Relaxed structures from a DFT study of CH3CHC adsorbed on Si/Ti-terminated C54-TiSi2(131) (axes a < b < c)

They can include metastable forms and reference structures, such as a clean host or a free molecule. Learned potentials proposed many of the starting structures, and made any amorphous part.

A slab (C3H4Si48Ti24), relaxed in rev-vdW-DF2 with the first 36 atoms held:
79
Lattice="11.2998 0 0 -0.3276 9.7828 0 0 0 25" pbc="T T F"
Ti 2.534 0.134 6.02
Si -0.004 1.211 6
Si 8.731 2.317 6.04
Ti 6.192 3.394 6.02
Si 3.653 4.472 6
Si 1.088 5.578 6.04
Ti 9.849 6.655 6.02
Si 7.311 7.733 6
Si 4.746 8.839 6.04
Si 6.667 0.95 6.575
Si 4.103 2.057 6.615
Ti 1.564 3.134 6.596
Si 10.325 4.211 6.575
Si 7.76 5.317 6.615
Ti 5.221 6.395 6.596
Si 2.682 7.472 6.575
Si 0.117 8.578 6.615
Ti 8.879 9.656 6.596
Si 4.083 0.167 8.302
Si 1.518 1.274 8.342
Ti 10.279 2.351 8.322
Si 7.74 3.428 8.302
Si 5.175 4.535 8.342
Ti 2.636 5.612 8.322
Si 0.098 6.689 8.302
Si 8.832 7.796 8.342
Ti 6.294 8.873 8.322
Si 8.189 1.013 8.918
Ti 5.651 2.09 8.898
Si 3.112 3.168 8.878
Si 0.547 4.274 8.918
Ti 9.308 5.351 8.898
Si 6.769 6.428 8.878
Si 4.204 7.535 8.918
Ti 1.666 8.612 8.898
Si 10.427 9.69 8.878
Si 0.506 2.389 10.631
Si 4.171 5.641 10.621
Si 7.832 8.903 10.61
Si 5.597 0.261 10.679
Ti 3.044 1.331 10.696
Si 9.254 3.521 10.677
Ti 6.699 4.592 10.678
Si 1.619 6.77 10.673
Ti 10.355 7.849 10.661
Ti 9.714 1.042 11.197
Si 7.22 2.159 11.174
Ti 2.076 4.288 11.225
Si 10.881 5.407 11.175
Ti 5.744 7.562 11.208
Si 3.223 8.662 11.173
Si 0.942 0.004 11.277
Si 4.603 3.256 11.302
Si 8.264 6.524 11.284
Si 0.635 7.814 12.818
Ti 7.181 0.299 12.858
Si 4.68 1.277 12.926
Ti 10.795 3.547 12.886
Si 8.339 4.542 12.904
Si 5.667 5.717 12.943
Si 1.972 2.454 13.005
Ti 3.144 6.879 12.993
Si 9.337 8.999 12.999
Ti 9.868 6.516 13.445
Si 11.208 1.09 13.474
Si 8.748 2.126 13.526
Ti 6.205 3.264 13.451
Si 3.626 4.31 13.488
Si 1.087 5.393 13.52
Si 7.362 7.572 13.494
Si 4.995 8.607 13.475
Ti 2.21 9.713 13.562
C 3.528 8.175 14.549
H 1.003 9.652 15.242
C 3.148 9.095 15.532
H 4.19 0 16.001
C 1.736 9.174 16.004
H 1.278 8.187 16.176
H 1.949 0.038 16.884

A slab (C3H4Si48Ti24), relaxed in rev-vdW-DF2 with the first 36 atoms held:
79
Lattice="11.2998 0 0 -0.3276 9.7828 0 0 0 25" pbc="T T F"
Ti 2.534 0.134 6.02
Si -0.004 1.211 6
Si 8.731 2.317 6.04
Ti 6.192 3.394 6.02
Si 3.653 4.472 6
Si 1.088 5.578 6.04
Ti 9.849 6.655 6.02
Si 7.311 7.733 6
Si 4.746 8.839 6.04
Si 6.667 0.95 6.575
Si 4.103 2.057 6.615
Ti 1.564 3.134 6.596
Si 10.325 4.211 6.575
Si 7.76 5.317 6.615
Ti 5.221 6.395 6.596
Si 2.682 7.472 6.575
Si 0.117 8.578 6.615
Ti 8.879 9.656 6.596
Si 4.083 0.167 8.302
Si 1.518 1.274 8.342
Ti 10.279 2.351 8.322
Si 7.74 3.428 8.302
Si 5.175 4.535 8.342
Ti 2.636 5.612 8.322
Si 0.098 6.689 8.302
Si 8.832 7.796 8.342
Ti 6.294 8.873 8.322
Si 8.189 1.013 8.918
Ti 5.651 2.09 8.898
Si 3.112 3.168 8.878
Si 0.547 4.274 8.918
Ti 9.308 5.351 8.898
Si 6.769 6.428 8.878
Si 4.204 7.535 8.918
Ti 1.666 8.612 8.898
Si 10.427 9.69 8.878
Si 0.518 2.403 10.615
Si 4.164 5.648 10.64
Si 7.833 8.918 10.623
Si 5.607 0.257 10.682
Ti 3.044 1.334 10.683
Si 9.251 3.514 10.668
Ti 6.704 4.582 10.668
Si 1.606 6.778 10.682
Ti 10.362 7.852 10.694
Ti 9.733 1.049 11.214
Si 7.228 2.144 11.186
Si 4.637 3.237 11.211
Si 10.857 5.399 11.155
Ti 5.754 7.566 11.203
Si 3.238 8.671 11.163
Si 0.943 0.019 11.271
Ti 2.076 4.321 11.279
Si 8.253 6.529 11.283
Ti 7.136 0.288 12.894
Si 4.666 1.317 12.943
Ti 10.792 3.535 12.876
Si 8.34 4.549 12.895
Si 5.679 5.704 12.915
Ti 3.151 6.824 12.911
Si 0.683 7.816 12.869
Si 1.977 2.457 12.965
Si 9.286 9.001 12.979
Ti 6.218 3.263 13.436
Ti 9.848 6.533 13.421
Si 4.759 8.662 13.449
Ti 2.227 9.782 13.433
Si 11.262 1.048 13.492
Si 8.748 2.121 13.531
Si 7.288 7.587 13.493
Si 3.678 4.212 13.559
Si 1.015 5.399 13.641
C 2.658 5.435 14.601
C 3.177 6.431 15.415
H 4.232 6.356 15.714
H 1.335 7.498 15.859
C 2.351 7.364 16.261
H 2.826 8.353 16.369
H 2.256 6.95 17.282

A slab (C3H4Si48Ti24), relaxed in rev-vdW-DF2 with the first 36 atoms held:
79
Lattice="11.2998 0 0 -0.3276 9.7828 0 0 0 25" pbc="T T F"
Ti 2.534 0.134 6.02
Si -0.004 1.211 6
Si 8.731 2.317 6.04
Ti 6.192 3.394 6.02
Si 3.653 4.472 6
Si 1.088 5.578 6.04
Ti 9.849 6.655 6.02
Si 7.311 7.733 6
Si 4.746 8.839 6.04
Si 6.667 0.95 6.575
Si 4.103 2.057 6.615
Ti 1.564 3.134 6.596
Si 10.325 4.211 6.575
Si 7.76 5.317 6.615
Ti 5.221 6.395 6.596
Si 2.682 7.472 6.575
Si 0.117 8.578 6.615
Ti 8.879 9.656 6.596
Si 4.083 0.167 8.302
Si 1.518 1.274 8.342
Ti 10.279 2.351 8.322
Si 7.74 3.428 8.302
Si 5.175 4.535 8.342
Ti 2.636 5.612 8.322
Si 0.098 6.689 8.302
Si 8.832 7.796 8.342
Ti 6.294 8.873 8.322
Si 8.189 1.013 8.918
Ti 5.651 2.09 8.898
Si 3.112 3.168 8.878
Si 0.547 4.274 8.918
Ti 9.308 5.351 8.898
Si 6.769 6.428 8.878
Si 4.204 7.535 8.918
Ti 1.666 8.612 8.898
Si 10.427 9.69 8.878
Si 0.505 2.391 10.625
Si 4.177 5.645 10.62
Si 7.83 8.905 10.614
Si 5.602 0.257 10.673
Ti 3.044 1.326 10.687
Si 9.252 3.518 10.681
Ti 6.702 4.585 10.675
Si 1.625 6.77 10.668
Ti 10.354 7.842 10.656
Ti 9.722 1.041 11.218
Si 7.221 2.151 11.183
Ti 2.08 4.29 11.209
Si 10.885 5.402 11.181
Ti 5.739 7.569 11.233
Si 3.227 8.668 11.188
Si 0.933 0.005 11.262
Si 4.602 3.262 11.293
Si 8.262 6.522 11.283
Si 0.643 7.807 12.805
Ti 7.168 0.288 12.876
Si 4.67 1.294 12.918
Ti 10.79 3.536 12.89
Si 8.336 4.541 12.902
Si 5.66 5.711 12.948
Si 1.962 2.458 12.97
Ti 3.142 6.854 12.981
Si 9.318 8.98 12.972
Ti 9.87 6.515 13.448
Si 11.251 1.053 13.489
Si 8.738 2.125 13.537
Ti 6.201 3.265 13.455
Si 3.618 4.291 13.489
Si 1.093 5.37 13.514
Si 7.342 7.561 13.491
Si 4.896 8.667 13.501
Ti 2.212 9.734 13.536
C 3.455 8.13 14.568
C 2.92 8.914 15.591
H 1.16 7.684 15.898
H 3.524 9.712 16.055
C 1.73 8.472 16.414
H 1.05 9.307 16.649
H 2.072 8.055 17.379

A slab (C3H4Si48Ti24), relaxed in rev-vdW-DF2 with the first 36 atoms held:
79
Lattice="11.2998 0 0 -0.3276 9.7828 0 0 0 25" pbc="T T F"
Ti 2.534 0.134 6.02
Si -0.004 1.211 6
Si 8.731 2.317 6.04
Ti 6.192 3.394 6.02
Si 3.653 4.472 6
Si 1.088 5.578 6.04
Ti 9.849 6.655 6.02
Si 7.311 7.733 6
Si 4.746 8.839 6.04
Si 6.667 0.95 6.575
Si 4.103 2.057 6.615
Ti 1.564 3.134 6.596
Si 10.325 4.211 6.575
Si 7.76 5.317 6.615
Ti 5.221 6.395 6.596
Si 2.682 7.472 6.575
Si 0.117 8.578 6.615
Ti 8.879 9.656 6.596
Si 4.083 0.167 8.302
Si 1.518 1.274 8.342
Ti 10.279 2.351 8.322
Si 7.74 3.428 8.302
Si 5.175 4.535 8.342
Ti 2.636 5.612 8.322
Si 0.098 6.689 8.302
Si 8.832 7.796 8.342
Ti 6.294 8.873 8.322
Si 8.189 1.013 8.918
Ti 5.651 2.09 8.898
Si 3.112 3.168 8.878
Si 0.547 4.274 8.918
Ti 9.308 5.351 8.898
Si 6.769 6.428 8.878
Si 4.204 7.535 8.918
Ti 1.666 8.612 8.898
Si 10.427 9.69 8.878
Si 0.504 2.39 10.641
Si 4.177 5.657 10.622
Si 7.834 8.925 10.616
Si 5.593 0.253 10.668
Ti 3.047 1.319 10.667
Si 9.247 3.517 10.685
Ti 6.706 4.591 10.696
Si 1.621 6.779 10.68
Ti 10.359 7.853 10.684
Si 7.199 2.138 11.153
Ti 2.097 4.306 11.203
Si 10.879 5.407 11.165
Ti 5.748 7.571 11.214
Si 3.245 8.665 11.184
Si 0.651 9.759 11.207
Ti 9.722 1.059 11.277
Si 4.595 3.268 11.284
Si 8.259 6.54 11.273
Ti 7.134 0.273 12.874
Si 4.682 1.287 12.897
Si 2.014 2.436 12.905
Ti 10.795 3.562 12.919
Si 8.324 4.559 12.886
Ti 3.151 6.81 12.892
Si 0.679 7.844 12.938
Si 5.625 5.741 12.979
Si 9.293 8.982 12.967
Ti 6.189 3.272 13.421
Si 1.093 5.418 13.436
Ti 9.873 6.522 13.437
Ti 2.235 9.781 13.433
Si 3.626 4.326 13.493
Si 7.28 7.568 13.488
Si 4.765 8.64 13.531
Si 0.022 0.957 13.581
Si 8.65 2.138 13.61
C 10.266 2.174 14.606
C 10.686 3.167 15.473
H 1.413 2.476 15.829
H 9.932 3.882 15.835
C 0.652 3.127 16.284
H 1.096 4.123 16.421
H 0.421 2.726 17.288

A slab (C3H4Si48Ti24), relaxed in rev-vdW-DF2 with the first 36 atoms held:
79
Lattice="11.2998 0 0 -0.3276 9.7828 0 0 0 25" pbc="T T F"
Ti 2.534 0.134 6.02
Si -0.004 1.211 6
Si 8.731 2.317 6.04
Ti 6.192 3.394 6.02
Si 3.653 4.472 6
Si 1.088 5.578 6.04
Ti 9.849 6.655 6.02
Si 7.311 7.733 6
Si 4.746 8.839 6.04
Si 6.667 0.95 6.575
Si 4.103 2.057 6.615
Ti 1.564 3.134 6.596
Si 10.325 4.211 6.575
Si 7.76 5.317 6.615
Ti 5.221 6.395 6.596
Si 2.682 7.472 6.575
Si 0.117 8.578 6.615
Ti 8.879 9.656 6.596
Si 4.083 0.167 8.302
Si 1.518 1.274 8.342
Ti 10.279 2.351 8.322
Si 7.74 3.428 8.302
Si 5.175 4.535 8.342
Ti 2.636 5.612 8.322
Si 0.098 6.689 8.302
Si 8.832 7.796 8.342
Ti 6.294 8.873 8.322
Si 8.189 1.013 8.918
Ti 5.651 2.09 8.898
Si 3.112 3.168 8.878
Si 0.547 4.274 8.918
Ti 9.308 5.351 8.898
Si 6.769 6.428 8.878
Si 4.204 7.535 8.918
Ti 1.666 8.612 8.898
Si 10.427 9.69 8.878
Si 0.508 2.393 10.633
Si 4.185 5.644 10.612
Si 7.827 8.901 10.614
Si 5.602 0.255 10.67
Ti 3.043 1.327 10.697
Si 9.255 3.515 10.68
Ti 6.708 4.579 10.667
Si 1.617 6.774 10.668
Ti 10.355 7.842 10.657
Ti 9.724 1.038 11.214
Si 7.223 2.144 11.181
Ti 2.084 4.297 11.206
Si 10.886 5.403 11.181
Si 3.224 8.671 11.189
Si 0.931 0.001 11.266
Si 4.604 3.273 11.295
Si 8.261 6.519 11.285
Ti 5.731 7.571 11.264
Si 0.648 7.807 12.824
Ti 7.162 0.277 12.88
Si 4.689 1.289 12.884
Ti 10.79 3.54 12.89
Si 8.337 4.535 12.899
Si 5.658 5.683 12.94
Ti 3.162 6.815 12.938
Si 1.957 2.475 12.976
Si 9.314 8.977 12.964
Ti 9.873 6.508 13.449
Si 11.229 1.063 13.499
Si 8.743 2.114 13.533
Ti 6.209 3.252 13.454
Si 3.621 4.277 13.521
Si 1.102 5.37 13.519
Si 7.351 7.546 13.486
Ti 2.218 9.761 13.54
Si 4.86 8.697 13.561
C 3.407 8.097 14.536
H 2.912 1.173 15.189
C 2.611 8.75 15.485
H 1.75 8.215 15.907
C 3.173 0.358 15.972
H 4.231 0.575 16.189
H 2.535 0.623 16.826
